Relaxed structures from a DFT study of a neutral P atom on Si's site in H-covered Si(001)-2×1, strained by −1.5% in its plane

They can include metastable forms and reference structures, such as a clean host or a free molecule. Learned potentials proposed many of the starting structures, and made any amorphous part.

A slab (H48PSi223), relaxed in r2SCAN+rVV10 with the first 64 atoms held:
272
Lattice="15.1441 0 0 0 15.1441 0 0 0 32.5" pbc="T T F"
H 1.122 1.893 6
H 2.664 1.893 6
H 4.908 1.893 6
H 6.45 1.893 6
H 8.694 1.893 6
H 10.236 1.893 6
H 12.48 1.893 6
H 14.022 1.893 6
H 1.122 5.679 6
H 2.664 5.679 6
H 4.908 5.679 6
H 6.45 5.679 6
H 8.694 5.679 6
H 10.236 5.679 6
H 12.48 5.679 6
H 14.022 5.679 6
H 1.122 9.465 6
H 2.664 9.465 6
H 4.908 9.465 6
H 6.45 9.465 6
H 8.694 9.465 6
H 10.236 9.465 6
H 12.48 9.465 6
H 14.022 9.465 6
H 1.122 13.251 6
H 2.664 13.251 6
H 4.908 13.251 6
H 6.45 13.251 6
H 8.694 13.251 6
H 10.236 13.251 6
H 12.48 13.251 6
H 14.022 13.251 6
Si 0 1.893 6.98
Si 3.786 1.893 6.98
Si 7.572 1.893 6.98
Si 11.358 1.893 6.98
Si 0 5.679 6.98
Si 3.786 5.679 6.98
Si 7.572 5.679 6.98
Si 11.358 5.679 6.98
Si 0 9.465 6.98
Si 3.786 9.465 6.98
Si 7.572 9.465 6.98
Si 11.358 9.465 6.98
Si 0 13.251 6.98
Si 3.786 13.251 6.98
Si 7.572 13.251 6.98
Si 11.358 13.251 6.98
Si 0 0 8.354
Si 3.786 0 8.354
Si 7.572 0 8.354
Si 11.358 0 8.354
Si 0 3.786 8.354
Si 3.786 3.786 8.354
Si 7.572 3.786 8.354
Si 11.358 3.786 8.354
Si 0 7.572 8.354
Si 3.786 7.572 8.354
Si 7.572 7.572 8.354
Si 11.358 7.572 8.354
Si 0 11.358 8.354
Si 3.786 11.358 8.354
Si 7.572 11.358 8.354
Si 11.358 11.358 8.354
Si 1.893 -0.001 9.724
Si 5.679 0 9.728
Si 9.465 0 9.723
Si 13.251 0 9.728
Si 1.893 3.785 9.723
Si 5.679 3.786 9.728
Si 9.465 3.786 9.723
Si 13.251 3.786 9.728
Si 1.893 7.573 9.723
Si 5.679 7.573 9.728
Si 9.465 7.572 9.723
Si 13.251 7.572 9.728
Si 1.893 11.36 9.724
Si 5.679 11.359 9.728
Si 9.465 11.359 9.723
Si 13.251 11.358 9.728
Si 1.893 1.892 11.094
Si 5.679 1.893 11.104
Si 9.465 1.893 11.094
Si 13.251 1.892 11.104
Si 1.893 5.679 11.094
Si 5.679 5.679 11.104
Si 9.465 5.679 11.094
Si 13.251 5.679 11.104
Si 1.893 9.467 11.094
Si 5.679 9.466 11.104
Si 9.465 9.466 11.094
Si 13.251 9.465 11.104
Si 1.893 13.251 11.098
Si 5.679 13.251 11.105
Si 9.465 13.251 11.095
Si 13.251 13.251 11.105
Si 0.006 1.891 12.473
Si 3.781 1.891 12.473
Si 7.579 1.893 12.473
Si 11.352 1.891 12.473
Si 0.006 5.679 12.473
Si 3.78 5.679 12.473
Si 7.578 5.68 12.472
Si 11.352 5.678 12.472
Si 0.005 9.467 12.473
Si 3.78 9.467 12.473
Si 7.578 9.467 12.473
Si 11.352 9.466 12.473
Si 0.003 13.251 12.476
Si 3.783 13.251 12.476
Si 7.578 13.252 12.475
Si 11.352 13.251 12.475
Si 7.583 0.001 13.848
Si 11.348 0 13.848
Si 0.011 3.785 13.846
Si 3.776 3.785 13.846
Si 7.582 3.787 13.845
Si 11.349 3.785 13.845
Si 0.011 7.573 13.846
Si 3.775 7.574 13.846
Si 7.582 7.574 13.845
Si 11.348 7.572 13.845
Si 3.778 11.358 13.85
Si 7.582 11.359 13.848
Si 11.347 11.357 13.848
Si 0.008 0 13.85
Si 3.779 0 13.851
Si 0.007 11.358 13.851
Si 5.684 0.003 15.207
Si 9.465 -0.001 15.243
Si 13.248 0.001 15.206
Si 1.894 3.784 15.24
Si 5.679 3.785 15.198
Si 9.465 3.784 15.239
Si 13.251 3.783 15.198
Si 1.893 7.574 15.24
Si 5.679 7.575 15.198
Si 9.465 7.574 15.239
Si 13.251 7.574 15.198
Si 1.893 11.361 15.24
Si 5.682 11.357 15.205
Si 9.465 11.36 15.243
Si 13.246 11.356 15.207
Si 1.893 15.142 15.24
Si 1.894 1.89 16.621
Si 5.683 1.899 16.574
Si 9.466 1.893 16.625
Si 13.249 1.896 16.573
Si 1.893 5.679 16.62
Si 5.673 5.68 16.559
Si 9.465 5.679 16.619
Si 13.258 5.678 16.559
Si 1.893 9.468 16.621
Si 5.681 9.463 16.573
Si 9.465 9.465 16.625
Si 13.247 9.46 16.574
Si 1.893 13.251 16.626
Si 5.68 13.252 16.571
Si 9.465 13.251 16.63
Si 13.25 13.251 16.571
Si 3.815 1.891 17.969
Si 7.551 1.891 17.98
Si 11.382 1.893 17.978
Si 15.116 1.886 17.969
Si 3.815 5.681 17.967
Si 7.538 5.678 17.957
Si 11.393 5.68 17.957
Si 15.115 5.677 17.967
Si 3.814 9.472 17.969
Si 7.549 9.466 17.978
Si 11.38 9.467 17.98
Si 15.115 9.467 17.969
Si 7.542 13.25 17.975
Si 15.113 13.249 17.972
Si 3.817 13.253 17.972
Si 11.388 13.253 17.975
Si 3.831 0.001 19.347
Si 3.824 3.786 19.337
Si 7.515 3.798 19.345
Si 11.419 3.8 19.343
Si 15.108 3.781 19.336
Si 3.822 7.577 19.336
Si 7.512 7.558 19.343
Si 11.415 7.56 19.345
Si 15.107 7.572 19.337
Si 3.83 11.362 19.347
Si 15.099 11.357 19.347
Si 15.1 15.14 19.347
Si 11.407 0.001 19.353
Si 7.523 11.357 19.352
Si 11.406 11.36 19.353
Si 7.524 15.142 19.353
Si 9.465 0.007 20.629
Si 1.894 3.785 20.632
Si 9.468 3.785 20.615
Si 1.892 7.573 20.632
Si 9.462 7.573 20.615
Si 1.893 11.36 20.631
Si 9.465 11.352 20.629
Si 1.893 15.142 20.631
Si 5.666 3.774 20.8
Si 13.265 3.773 20.8
Si 5.665 7.585 20.8
Si 13.264 7.584 20.8
Si 5.675 11.363 20.814
Si 13.254 11.362 20.814
Si 5.676 15.14 20.814
Si 13.256 15.139 20.814
P 9.465 5.679 21.922
Si 1.894 1.891 21.97
Si 9.467 1.902 21.988
Si 1.893 5.679 21.972
Si 1.892 9.467 21.97
Si 9.463 9.456 21.988
Si 1.893 13.251 21.975
Si 9.465 13.251 21.982
Si 5.669 1.89 22.22
Si 13.263 1.889 22.22
Si 5.669 5.68 22.178
Si 13.261 5.678 22.178
Si 5.667 9.469 22.22
Si 13.262 9.468 22.22
Si 5.675 13.252 22.229
Si 13.256 13.25 22.229
Si 7.695 5.682 23.4
Si 11.235 5.676 23.4
Si 0.108 1.892 23.482
Si 3.679 1.889 23.482
Si 7.661 1.885 23.477
Si 11.272 1.881 23.478
Si 0.093 5.68 23.486
Si 3.693 5.678 23.486
Si 0.107 9.469 23.482
Si 3.678 9.466 23.482
Si 7.659 9.478 23.478
Si 11.269 9.473 23.477
Si 3.681 13.25 23.484
Si 11.26 13.248 23.484
Si 0.105 13.253 23.484
Si 7.67 13.254 23.484
Si 0.694 0 24.729
Si 8.267 0.001 24.73
Si 0.693 3.787 24.724
Si 3.094 3.784 24.724
Si 8.274 3.796 24.67
Si 10.66 3.791 24.672
Si 0.692 7.574 24.724
Si 3.093 7.571 24.724
Si 8.27 7.567 24.672
Si 10.657 7.563 24.67
Si 0.694 11.361 24.729
Si 3.092 11.358 24.728
Si 8.265 11.362 24.73
Si 10.663 11.357 24.73
Si 3.093 15.142 24.729
Si 10.665 15.141 24.73
H 7.695 3.927 26.04
H 11.237 3.918 26.043
H 7.694 7.44 26.042
H 11.235 7.432 26.039
H 0.132 0.006 26.112
H 3.654 0.001 26.112
H 7.706 0.016 26.113
H 11.225 0.007 26.114
H 0.137 3.789 26.11
H 3.65 3.784 26.11
H 0.136 7.574 26.11
H 3.649 7.569 26.11
H 11.224 11.342 26.113
H 0.132 11.357 26.112
H 3.654 11.352 26.112
H 7.705 11.352 26.114

A slab (H48PSi223), relaxed in r2SCAN+rVV10 with the first 64 atoms held:
272
Lattice="15.1441 0 0 0 15.1441 0 0 0 32.5" pbc="T T F"
H 1.122 1.893 6
H 2.664 1.893 6
H 4.908 1.893 6
H 6.45 1.893 6
H 8.694 1.893 6
H 10.236 1.893 6
H 12.48 1.893 6
H 14.022 1.893 6
H 1.122 5.679 6
H 2.664 5.679 6
H 4.908 5.679 6
H 6.45 5.679 6
H 8.694 5.679 6
H 10.236 5.679 6
H 12.48 5.679 6
H 14.022 5.679 6
H 1.122 9.465 6
H 2.664 9.465 6
H 4.908 9.465 6
H 6.45 9.465 6
H 8.694 9.465 6
H 10.236 9.465 6
H 12.48 9.465 6
H 14.022 9.465 6
H 1.122 13.251 6
H 2.664 13.251 6
H 4.908 13.251 6
H 6.45 13.251 6
H 8.694 13.251 6
H 10.236 13.251 6
H 12.48 13.251 6
H 14.022 13.251 6
Si 0 1.893 6.98
Si 3.786 1.893 6.98
Si 7.572 1.893 6.98
Si 11.358 1.893 6.98
Si 0 5.679 6.98
Si 3.786 5.679 6.98
Si 7.572 5.679 6.98
Si 11.358 5.679 6.98
Si 0 9.465 6.98
Si 3.786 9.465 6.98
Si 7.572 9.465 6.98
Si 11.358 9.465 6.98
Si 0 13.251 6.98
Si 3.786 13.251 6.98
Si 7.572 13.251 6.98
Si 11.358 13.251 6.98
Si 0 0 8.354
Si 3.786 0 8.354
Si 7.572 0 8.354
Si 11.358 0 8.354
Si 0 3.786 8.354
Si 3.786 3.786 8.354
Si 7.572 3.786 8.354
Si 11.358 3.786 8.354
Si 0 7.572 8.354
Si 3.786 7.572 8.354
Si 7.572 7.572 8.354
Si 11.358 7.572 8.354
Si 0 11.358 8.354
Si 3.786 11.358 8.354
Si 7.572 11.358 8.354
Si 11.358 11.358 8.354
Si 1.893 0 9.723
Si 5.679 0 9.728
Si 9.466 0 9.723
Si 13.251 0 9.73
Si 1.893 3.786 9.722
Si 5.679 3.786 9.728
Si 9.465 3.786 9.722
Si 13.251 3.786 9.729
Si 1.893 7.572 9.723
Si 5.679 7.572 9.728
Si 9.465 7.572 9.722
Si 13.251 7.572 9.729
Si 1.893 11.358 9.722
Si 5.679 11.358 9.728
Si 9.465 11.358 9.722
Si 13.251 11.358 9.729
Si 1.892 1.894 11.094
Si 5.679 1.893 11.105
Si 9.466 1.893 11.094
Si 13.252 1.895 11.107
Si 1.892 5.679 11.094
Si 5.679 5.679 11.104
Si 9.466 5.679 11.094
Si 13.251 5.679 11.106
Si 1.892 9.465 11.094
Si 5.679 9.465 11.104
Si 9.466 9.465 11.094
Si 13.251 9.465 11.106
Si 13.25 13.249 11.107
Si 1.892 13.251 11.094
Si 5.679 13.251 11.105
Si 9.466 13.251 11.094
Si 0.008 1.896 12.476
Si 3.779 1.892 12.472
Si 7.58 1.893 12.473
Si 11.352 1.894 12.475
Si 0.007 5.68 12.474
Si 3.779 5.678 12.472
Si 7.579 5.679 12.472
Si 11.352 5.678 12.474
Si 0.007 9.466 12.474
Si 3.779 9.466 12.472
Si 7.579 9.466 12.472
Si 11.351 9.464 12.474
Si 11.35 13.248 12.476
Si 0.007 13.25 12.475
Si 3.778 13.251 12.473
Si 7.579 13.252 12.472
Si 0.01 0.001 13.846
Si 3.774 0 13.845
Si 7.584 0 13.846
Si 11.348 -0.001 13.846
Si 3.774 3.786 13.845
Si 7.586 3.786 13.846
Si 0.011 7.573 13.848
Si 3.774 7.572 13.844
Si 7.585 7.572 13.844
Si 11.348 7.571 13.848
Si 3.772 11.358 13.846
Si 7.584 11.359 13.845
Si 0.014 3.79 13.852
Si 11.346 3.787 13.85
Si 0.012 11.357 13.85
Si 11.344 11.354 13.852
Si 1.891 0.001 15.241
Si 5.679 0 15.195
Si 9.467 -0.001 15.241
Si 13.251 0 15.199
Si 5.68 3.781 15.193
Si 9.463 3.788 15.249
Si 13.252 3.785 15.201
Si 1.894 7.573 15.244
Si 5.679 7.572 15.193
Si 9.464 7.571 15.244
Si 13.251 7.572 15.201
Si 1.895 11.357 15.249
Si 5.678 11.364 15.193
Si 13.251 11.359 15.201
Si 1.899 3.79 15.25
Si 9.46 11.354 15.25
Si 1.89 1.892 16.627
Si 5.68 1.891 16.563
Si 9.47 1.89 16.626
Si 13.252 1.892 16.566
Si 1.895 5.689 16.637
Si 5.68 5.676 16.554
Si 9.466 5.685 16.634
Si 13.252 5.679 16.566
Si 1.892 9.459 16.634
Si 5.678 9.468 16.554
Si 9.463 9.455 16.637
Si 13.251 9.465 16.566
Si 1.888 13.254 16.626
Si 5.678 13.253 16.563
Si 9.469 13.252 16.627
Si 13.251 13.252 16.566
Si 3.817 1.891 17.964
Si 7.543 1.885 17.963
Si 11.393 1.891 17.973
Si 15.11 1.889 17.973
Si 3.835 5.673 17.974
Si 7.527 5.664 17.97
Si 11.393 5.677 17.974
Si 15.111 5.675 17.974
Si 3.831 9.48 17.97
Si 7.523 9.472 17.974
Si 11.391 9.469 17.974
Si 15.11 9.467 17.974
Si 3.815 13.26 17.963
Si 7.541 13.254 17.964
Si 11.392 13.255 17.973
Si 15.109 13.253 17.973
Si 3.829 0.003 19.343
Si 3.827 3.78 19.341
Si 7.534 3.774 19.34
Si 11.411 3.784 19.348
Si 15.093 3.782 19.347
Si 3.836 7.579 19.339
Si 7.522 7.565 19.338
Si 11.402 7.573 19.34
Si 15.1 7.571 19.34
Si 3.824 11.371 19.34
Si 7.531 11.365 19.341
Si 11.409 11.362 19.347
Si 15.092 11.36 19.347
Si 7.529 15.141 19.343
Si 11.411 0.001 19.352
Si 15.092 -0.001 19.352
Si 1.891 0.001 20.625
Si 9.467 -0.001 20.625
Si 1.89 3.782 20.625
Si 9.47 3.779 20.626
Si 1.897 7.575 20.635
Si 9.461 7.569 20.634
Si 1.888 11.365 20.626
Si 9.468 11.363 20.625
Si 5.679 0 20.8
Si 13.251 0 20.827
Si 5.681 3.788 20.788
Si 13.252 3.783 20.82
P 5.679 7.572 20.792
Si 13.251 7.572 20.82
Si 5.677 11.356 20.788
Si 13.25 11.361 20.82
Si 1.892 1.891 21.969
Si 9.467 1.889 21.97
Si 1.885 5.677 21.96
Si 9.477 5.673 21.962
Si 1.881 9.471 21.962
Si 9.473 9.467 21.959
Si 1.891 13.256 21.97
Si 9.466 13.253 21.969
Si 5.68 1.897 22.217
Si 13.252 1.895 22.236
Si 5.683 5.69 22.195
Si 13.252 5.677 22.227
Si 5.675 9.454 22.195
Si 13.25 9.467 22.227
Si 5.678 13.247 22.217
Si 13.25 13.249 22.236
Si 7.677 9.444 23.45
Si 0.11 1.898 23.486
Si 3.689 1.889 23.468
Si 7.671 1.889 23.469
Si 11.25 1.891 23.486
Si 0.106 5.683 23.479
Si 3.681 5.7 23.45
Si 7.682 5.698 23.453
Si 11.256 5.677 23.482
Si 3.676 9.447 23.453
Si 0.102 9.468 23.482
Si 11.252 9.461 23.479
Si 11.248 13.246 23.486
Si 0.108 13.253 23.486
Si 3.687 13.255 23.469
Si 7.669 13.256 23.468
Si 0.702 0.003 24.728
Si 3.101 0 24.722
Si 8.257 0 24.722
Si 0.721 3.795 24.718
Si 3.124 3.793 24.697
Si 8.24 3.792 24.701
Si 10.642 3.788 24.72
Si 0.698 7.575 24.722
Si 3.095 7.572 24.719
Si 8.263 7.572 24.719
Si 10.66 7.57 24.722
Si 10.637 11.349 24.718
Si 0.716 11.357 24.72
Si 3.119 11.353 24.701
Si 8.234 11.351 24.697
Si 10.656 15.141 24.728
H 0.148 0.006 26.114
H 3.67 -0.001 26.102
H 7.688 0 26.102
H 0.183 3.807 26.111
H 3.697 3.817 26.075
H 7.666 3.816 26.079
H 11.182 3.796 26.112
H 0.146 7.574 26.109
H 3.677 7.571 26.093
H 7.681 7.574 26.093
H 11.212 7.57 26.109
H 0.177 11.349 26.113
H 3.692 11.328 26.078
H 7.661 11.326 26.075
H 11.175 11.336 26.111
H 11.21 15.139 26.114

A slab (H48PSi223), relaxed in r2SCAN+rVV10 with the first 64 atoms held:
272
Lattice="15.1441 0 0 0 15.1441 0 0 0 32.5" pbc="T T F"
H 1.122 1.893 6
H 2.664 1.893 6
H 4.908 1.893 6
H 6.45 1.893 6
H 8.694 1.893 6
H 10.236 1.893 6
H 12.48 1.893 6
H 14.022 1.893 6
H 1.122 5.679 6
H 2.664 5.679 6
H 4.908 5.679 6
H 6.45 5.679 6
H 8.694 5.679 6
H 10.236 5.679 6
H 12.48 5.679 6
H 14.022 5.679 6
H 1.122 9.465 6
H 2.664 9.465 6
H 4.908 9.465 6
H 6.45 9.465 6
H 8.694 9.465 6
H 10.236 9.465 6
H 12.48 9.465 6
H 14.022 9.465 6
H 1.122 13.251 6
H 2.664 13.251 6
H 4.908 13.251 6
H 6.45 13.251 6
H 8.694 13.251 6
H 10.236 13.251 6
H 12.48 13.251 6
H 14.022 13.251 6
Si 0 1.893 6.98
Si 3.786 1.893 6.98
Si 7.572 1.893 6.98
Si 11.358 1.893 6.98
Si 0 5.679 6.98
Si 3.786 5.679 6.98
Si 7.572 5.679 6.98
Si 11.358 5.679 6.98
Si 0 9.465 6.98
Si 3.786 9.465 6.98
Si 7.572 9.465 6.98
Si 11.358 9.465 6.98
Si 0 13.251 6.98
Si 3.786 13.251 6.98
Si 7.572 13.251 6.98
Si 11.358 13.251 6.98
Si 0 0 8.354
Si 3.786 0 8.354
Si 7.572 0 8.354
Si 11.358 0 8.354
Si 0 3.786 8.354
Si 3.786 3.786 8.354
Si 7.572 3.786 8.354
Si 11.358 3.786 8.354
Si 0 7.572 8.354
Si 3.786 7.572 8.354
Si 7.572 7.572 8.354
Si 11.358 7.572 8.354
Si 0 11.358 8.354
Si 3.786 11.358 8.354
Si 7.572 11.358 8.354
Si 11.358 11.358 8.354
Si 1.893 0 9.726
Si 5.679 0 9.728
Si 9.465 0 9.723
Si 13.252 0 9.728
Si 1.893 3.786 9.723
Si 5.679 3.786 9.728
Si 9.465 3.786 9.722
Si 13.251 3.786 9.728
Si 1.893 7.572 9.724
Si 5.679 7.572 9.728
Si 9.465 7.572 9.722
Si 13.251 7.572 9.728
Si 1.893 11.358 9.723
Si 5.679 11.359 9.728
Si 9.465 11.359 9.722
Si 13.251 11.358 9.728
Si 1.894 1.895 11.098
Si 5.679 1.894 11.104
Si 9.465 1.893 11.094
Si 13.252 1.893 11.104
Si 1.893 5.679 11.095
Si 5.679 5.679 11.104
Si 9.465 5.679 11.093
Si 13.252 5.679 11.104
Si 1.893 9.465 11.096
Si 5.678 9.465 11.104
Si 9.465 9.465 11.093
Si 13.251 9.465 11.104
Si 1.892 13.249 11.098
Si 5.678 13.252 11.104
Si 9.465 13.251 11.094
Si 13.252 13.251 11.104
Si 0.005 1.895 12.476
Si 3.782 1.896 12.477
Si 7.578 1.894 12.473
Si 11.353 1.892 12.472
Si 0.006 5.679 12.474
Si 3.781 5.679 12.474
Si 7.579 5.679 12.472
Si 11.352 5.678 12.472
Si 0.005 9.465 12.474
Si 3.781 9.465 12.474
Si 7.578 9.467 12.472
Si 11.352 9.465 12.472
Si 0.004 13.248 12.477
Si 3.781 13.249 12.476
Si 7.577 13.252 12.472
Si 11.352 13.25 12.473
Si 0.011 0 13.846
Si 3.775 0 13.846
Si 7.582 0.001 13.846
Si 11.348 -0.001 13.846
Si 7.582 3.787 13.845
Si 11.35 3.785 13.845
Si 0.011 7.572 13.847
Si 3.776 7.572 13.847
Si 7.582 7.573 13.843
Si 11.349 7.571 13.844
Si 7.58 11.359 13.845
Si 11.348 11.357 13.846
Si 0.008 3.789 13.852
Si 3.78 3.79 13.852
Si 0.006 11.354 13.853
Si 3.778 11.355 13.852
Si 1.893 0 15.241
Si 5.678 0.001 15.198
Si 9.465 0 15.239
Si 13.252 -0.001 15.198
Si 1.894 3.785 15.243
Si 5.686 3.791 15.208
Si 9.466 3.78 15.237
Si 13.247 3.789 15.207
Si 1.893 7.572 15.242
Si 5.681 7.573 15.2
Si 9.465 7.572 15.237
Si 13.249 7.571 15.2
Si 1.892 11.359 15.243
Si 5.684 11.355 15.207
Si 9.464 11.364 15.237
Si 13.244 11.353 15.208
Si 1.893 1.892 16.625
Si 5.677 1.893 16.566
Si 9.466 1.891 16.625
Si 13.254 1.891 16.566
Si 1.894 5.679 16.624
Si 5.683 5.69 16.577
Si 9.466 5.677 16.615
Si 13.25 5.687 16.575
Si 1.892 9.466 16.624
Si 5.68 9.457 16.575
Si 9.464 9.468 16.615
Si 13.248 9.454 16.577
Si 1.893 13.252 16.625
Si 5.676 13.253 16.566
Si 9.465 13.253 16.625
Si 13.253 13.252 16.566
Si 3.817 1.893 17.97
Si 7.54 1.886 17.966
Si 11.391 1.888 17.966
Si 15.114 1.889 17.97
Si 3.816 5.678 17.972
Si 7.558 5.67 17.976
Si 11.376 5.671 17.974
Si 15.116 5.674 17.971
Si 3.815 9.47 17.971
Si 7.555 9.474 17.974
Si 11.372 9.475 17.976
Si 15.114 9.466 17.972
Si 3.816 13.255 17.97
Si 7.539 13.256 17.966
Si 11.39 13.258 17.966
Si 15.114 13.251 17.97
Si 3.831 0.002 19.346
Si 7.523 -0.001 19.348
Si 11.408 0.001 19.348
Si 3.83 3.786 19.345
Si 7.517 3.776 19.343
Si 11.416 3.779 19.343
Si 15.102 3.781 19.345
Si 3.835 7.574 19.337
Si 7.533 7.573 19.348
Si 11.398 7.572 19.348
Si 15.095 7.57 19.337
Si 3.828 11.363 19.345
Si 7.514 11.366 19.343
Si 11.413 11.369 19.343
Si 15.101 11.359 19.345
Si 15.1 15.142 19.346
Si 1.893 0 20.63
Si 9.465 0 20.624
Si 1.894 3.784 20.631
Si 9.466 3.79 20.603
Si 1.893 7.572 20.634
P 9.465 7.572 20.62
Si 1.892 11.36 20.631
Si 9.464 11.355 20.603
Si 5.675 0.001 20.811
Si 13.255 0 20.811
Si 5.674 3.782 20.811
Si 13.258 3.78 20.811
Si 5.68 7.574 20.82
Si 13.251 7.571 20.82
Si 5.672 11.364 20.811
Si 13.257 11.363 20.811
Si 9.468 5.693 21.945
Si 9.463 9.452 21.945
Si 1.894 1.892 21.972
Si 9.466 1.901 21.973
Si 1.894 5.677 21.972
Si 1.892 9.467 21.971
Si 9.464 13.243 21.973
Si 1.892 13.253 21.972
Si 5.673 1.891 22.222
Si 13.258 1.89 22.222
Si 5.663 5.677 22.214
Si 13.268 5.675 22.215
Si 5.662 9.469 22.215
Si 13.267 9.468 22.214
Si 5.672 13.254 22.222
Si 13.257 13.253 22.222
Si 7.666 5.705 23.444
Si 11.266 5.699 23.446
Si 7.664 9.445 23.446
Si 11.264 9.439 23.443
Si 0.106 1.893 23.481
Si 3.682 1.89 23.481
Si 7.669 1.894 23.473
Si 11.262 1.889 23.473
Si 0.109 5.68 23.485
Si 3.679 5.678 23.485
Si 0.107 9.466 23.485
Si 3.677 9.464 23.484
Si 0.104 13.254 23.481
Si 3.681 13.251 23.481
Si 7.668 13.255 23.473
Si 11.261 13.25 23.472
Si 0.694 0.001 24.726
Si 3.092 -0.001 24.726
Si 8.266 0.002 24.72
Si 0.695 3.784 24.726
Si 3.094 3.782 24.726
Si 8.269 3.805 24.679
Si 10.663 3.8 24.681
Si 0.694 7.573 24.728
Si 3.093 7.571 24.728
Si 8.267 7.574 24.712
Si 10.663 7.57 24.712
Si 8.268 11.345 24.681
Si 10.661 11.339 24.679
Si 0.692 11.362 24.726
Si 3.091 11.36 24.726
Si 10.664 15.142 24.72
H 0.132 0.003 26.11
H 7.706 0.003 26.103
H 0.134 3.789 26.11
H 3.655 3.784 26.109
H 7.709 3.869 26.062
H 11.221 3.858 26.064
H 0.133 7.574 26.111
H 3.654 7.571 26.111
H 7.694 7.575 26.09
H 11.236 7.57 26.09
H 7.709 11.286 26.064
H 11.222 11.274 26.061
H 0.131 11.359 26.109
H 3.652 11.355 26.11
H 3.654 15.141 26.109
H 11.225 15.141 26.103
